Relaxed structures from a DFT study of In on Fe's site in Fe (Im-3m)

They can include metastable forms and reference structures, such as a clean host or a free molecule. Learned potentials proposed many of the starting structures, and made any amorphous part.

A periodic cell (Fe127In, net moment 283.5 μB), relaxed in RPBE:
128
Lattice="0 11.4422 0 11.4422 0 0 0 0 -11.4422" pbc="T T T"
Fe 1.493 1.493 -10.075
Fe 9.949 1.493 -10.075
Fe 1.493 9.949 -10.075
Fe 9.949 9.949 -10.075
Fe 4.299 1.434 -10.016
Fe 7.143 1.434 -10.016
Fe 1.434 4.299 -10.016
Fe 4.298 4.298 -10.016
Fe 7.145 4.298 -10.016
Fe 10.008 4.299 -10.016
Fe 1.434 7.143 -10.016
Fe 4.298 7.145 -10.016
Fe 7.145 7.145 -10.016
Fe 10.008 7.143 -10.016
Fe 4.299 10.008 -10.016
Fe 7.143 10.008 -10.016
In 0 0 -8.582
Fe 2.874 0 -8.582
Fe 5.721 0 -8.582
Fe 8.568 0 -8.582
Fe 0 2.874 -8.582
Fe 2.878 2.878 -8.582
Fe 5.721 2.868 -8.582
Fe 8.564 2.878 -8.582
Fe 0 5.721 -8.582
Fe 2.868 5.721 -8.582
Fe 5.721 5.721 -8.582
Fe 8.575 5.721 -8.582
Fe 0 8.568 -8.582
Fe 2.878 8.564 -8.582
Fe 5.721 8.575 -8.582
Fe 8.564 8.564 -8.582
Fe 4.299 1.434 -7.148
Fe 7.143 1.434 -7.148
Fe 1.493 1.493 -7.089
Fe 9.949 1.493 -7.089
Fe 1.434 4.299 -7.148
Fe 4.298 4.298 -7.147
Fe 7.145 4.298 -7.147
Fe 10.008 4.299 -7.148
Fe 1.434 7.143 -7.148
Fe 4.298 7.145 -7.147
Fe 7.145 7.145 -7.147
Fe 10.008 7.143 -7.148
Fe 1.493 9.949 -7.089
Fe 9.949 9.949 -7.089
Fe 4.299 10.008 -7.148
Fe 7.143 10.008 -7.148
Fe 0 0 -5.708
Fe 2.878 0 -5.704
Fe 5.721 0 -5.714
Fe 8.564 0 -5.704
Fe 0 2.878 -5.704
Fe 2.885 2.885 -5.697
Fe 5.721 2.87 -5.712
Fe 8.558 2.885 -5.697
Fe 0 5.721 -5.714
Fe 2.87 5.721 -5.712
Fe 5.721 5.721 -5.721
Fe 8.572 5.721 -5.712
Fe 0 8.564 -5.704
Fe 2.885 8.558 -5.697
Fe 5.721 8.572 -5.712
Fe 8.558 8.558 -5.697
Fe 1.434 1.434 -4.283
Fe 4.298 1.435 -4.284
Fe 7.145 1.435 -4.284
Fe 10.008 1.434 -4.283
Fe 1.435 4.298 -4.284
Fe 4.3 4.3 -4.281
Fe 7.142 4.3 -4.281
Fe 10.008 4.298 -4.284
Fe 1.435 7.145 -4.284
Fe 4.3 7.142 -4.281
Fe 7.142 7.142 -4.281
Fe 10.008 7.145 -4.284
Fe 1.434 10.008 -4.283
Fe 4.298 10.008 -4.284
Fe 7.145 10.008 -4.284
Fe 10.008 10.008 -4.283
Fe 0 0 -2.861
Fe 2.868 0 -2.861
Fe 5.721 0 -2.861
Fe 8.575 0 -2.861
Fe 0 2.868 -2.861
Fe 2.87 2.87 -2.861
Fe 5.721 2.861 -2.861
Fe 8.572 2.87 -2.861
Fe 0 5.721 -2.861
Fe 2.861 5.721 -2.861
Fe 5.721 5.721 -2.861
Fe 8.581 5.721 -2.861
Fe 0 8.575 -2.861
Fe 2.87 8.572 -2.861
Fe 5.721 8.581 -2.861
Fe 8.572 8.572 -2.861
Fe 1.434 1.434 -1.438
Fe 4.298 1.435 -1.437
Fe 7.145 1.435 -1.437
Fe 10.008 1.434 -1.438
Fe 1.435 4.298 -1.437
Fe 4.3 4.3 -1.44
Fe 7.142 4.3 -1.44
Fe 10.008 4.298 -1.437
Fe 1.435 7.145 -1.437
Fe 4.3 7.142 -1.44
Fe 7.142 7.142 -1.44
Fe 10.008 7.145 -1.437
Fe 1.434 10.008 -1.438
Fe 4.298 10.008 -1.437
Fe 7.145 10.008 -1.437
Fe 10.008 10.008 -1.438
Fe 0 0 -0.013
Fe 2.878 0 -0.017
Fe 5.721 0 -0.007
Fe 8.564 0 -0.017
Fe 0 2.878 -0.017
Fe 2.885 2.885 -0.024
Fe 5.721 2.87 -0.009
Fe 8.558 2.885 -0.024
Fe 0 5.721 -0.007
Fe 2.87 5.721 -0.009
Fe 5.721 5.721 0
Fe 8.572 5.721 -0.009
Fe 0 8.564 -0.017
Fe 2.885 8.558 -0.024
Fe 5.721 8.572 -0.009
Fe 8.558 8.558 -0.024

A periodic cell (Fe127In, net moment 264.5 μB), relaxed in PBEsol:
128
Lattice="0 11.1466 0 11.1466 0 0 0 0 -11.1466" pbc="T T T"
Fe 4.189 1.398 -9.758
Fe 6.957 1.398 -9.758
Fe 1.459 1.459 -9.819
Fe 9.687 1.459 -9.819
Fe 1.398 4.189 -9.758
Fe 4.185 4.185 -9.756
Fe 6.962 4.185 -9.756
Fe 9.749 4.189 -9.758
Fe 1.398 6.957 -9.758
Fe 4.185 6.962 -9.756
Fe 6.962 6.962 -9.756
Fe 9.749 6.957 -9.758
Fe 1.459 9.687 -9.819
Fe 4.189 9.749 -9.758
Fe 6.957 9.749 -9.758
Fe 9.687 9.687 -9.819
In 0 0 -8.36
Fe 2.792 0 -8.36
Fe 5.573 0 -8.36
Fe 8.354 0 -8.36
Fe 0 2.792 -8.36
Fe 2.803 2.803 -8.36
Fe 5.573 2.79 -8.36
Fe 8.344 2.803 -8.36
Fe 0 5.573 -8.36
Fe 2.79 5.573 -8.36
Fe 5.573 5.573 -8.36
Fe 8.356 5.573 -8.36
Fe 2.803 8.344 -8.36
Fe 8.344 8.344 -8.36
Fe 0 8.354 -8.36
Fe 5.573 8.356 -8.36
Fe 4.189 1.398 -6.962
Fe 6.957 1.398 -6.962
Fe 1.398 4.189 -6.962
Fe 4.185 4.185 -6.963
Fe 6.962 4.185 -6.963
Fe 9.749 4.189 -6.962
Fe 1.398 6.957 -6.962
Fe 4.185 6.962 -6.963
Fe 6.962 6.962 -6.963
Fe 9.749 6.957 -6.962
Fe 4.189 9.749 -6.962
Fe 6.957 9.749 -6.962
Fe 1.459 1.459 -6.901
Fe 9.687 1.459 -6.901
Fe 1.459 9.687 -6.901
Fe 9.687 9.687 -6.901
Fe 0 0 -5.568
Fe 2.803 0 -5.557
Fe 5.573 0 -5.57
Fe 8.344 0 -5.557
Fe 0 2.803 -5.557
Fe 2.806 2.806 -5.554
Fe 5.573 2.791 -5.569
Fe 8.341 2.806 -5.554
Fe 0 5.573 -5.57
Fe 2.791 5.573 -5.569
Fe 5.573 5.573 -5.569
Fe 8.355 5.573 -5.569
Fe 0 8.344 -5.557
Fe 2.806 8.341 -5.554
Fe 8.341 8.341 -5.554
Fe 5.573 8.355 -5.569
Fe 1.398 1.398 -4.17
Fe 4.185 1.397 -4.175
Fe 6.962 1.397 -4.175
Fe 9.749 1.398 -4.17
Fe 1.397 4.185 -4.175
Fe 4.186 4.186 -4.174
Fe 6.96 4.186 -4.174
Fe 9.75 4.185 -4.175
Fe 1.397 6.962 -4.175
Fe 4.186 6.96 -4.174
Fe 6.96 6.96 -4.174
Fe 9.75 6.962 -4.175
Fe 1.398 9.749 -4.17
Fe 4.185 9.75 -4.175
Fe 6.962 9.75 -4.175
Fe 9.749 9.749 -4.17
Fe 0 0 -2.787
Fe 2.79 0 -2.787
Fe 5.573 0 -2.787
Fe 8.356 0 -2.787
Fe 0 2.79 -2.787
Fe 2.791 2.791 -2.787
Fe 5.573 2.791 -2.787
Fe 8.355 2.791 -2.787
Fe 0 5.573 -2.787
Fe 2.791 5.573 -2.787
Fe 5.573 5.573 -2.787
Fe 8.356 5.573 -2.787
Fe 0 8.356 -2.787
Fe 2.791 8.355 -2.787
Fe 5.573 8.356 -2.787
Fe 8.355 8.355 -2.787
Fe 1.398 1.398 -1.403
Fe 4.185 1.397 -1.398
Fe 6.962 1.397 -1.398
Fe 9.749 1.398 -1.403
Fe 1.397 4.185 -1.398
Fe 4.186 4.186 -1.399
Fe 6.96 4.186 -1.399
Fe 9.75 4.185 -1.398
Fe 1.397 6.962 -1.398
Fe 4.186 6.96 -1.399
Fe 6.96 6.96 -1.399
Fe 9.75 6.962 -1.398
Fe 1.398 9.749 -1.403
Fe 4.185 9.75 -1.398
Fe 6.962 9.75 -1.398
Fe 9.749 9.749 -1.403
Fe 0 0 -0.005
Fe 2.803 0 -0.016
Fe 5.573 0 -0.003
Fe 8.344 0 -0.016
Fe 0 2.803 -0.016
Fe 2.806 2.806 -0.019
Fe 5.573 2.791 -0.005
Fe 8.341 2.806 -0.019
Fe 0 5.573 -0.003
Fe 2.791 5.573 -0.005
Fe 5.573 5.573 -0.004
Fe 8.355 5.573 -0.005
Fe 0 8.344 -0.016
Fe 2.806 8.341 -0.019
Fe 8.341 8.341 -0.019
Fe 5.573 8.355 -0.005
